Relaxed structures from a DFT study of the gas-phase reaction H2O + cyclo[CH2SiH2CH2SiH2] → CH3SiH2CH2SiH2OH; second reactant: a molecular model of a carbosilane ring of two Si, surface modeled: a low-k organosilicate

They can include metastable forms and fragments. Learned potentials proposed many of the starting structures.

A free molecule (2 C, 10 H, 1 O and 2 Si atoms, singlet), relaxed in ωB97X-D3(BJ):
15
pbc="F F F"
C -1.386 1.603 0.015
H -0.667 1.825 0.818
H -1.132 2.227 -0.857
H -2.395 1.887 0.354
Si -1.313 -0.208 -0.428
H -2.29 -0.501 -1.517
H -1.698 -1.044 0.746
C 0.407 -0.706 -0.987
H 0.343 -1.656 -1.545
H 0.799 0.057 -1.679
Si 1.588 -0.96 0.414
H 1.22 -2.185 1.179
H 2.992 -1.133 -0.058
O 1.482 0.381 1.385
H 2.049 0.414 2.16
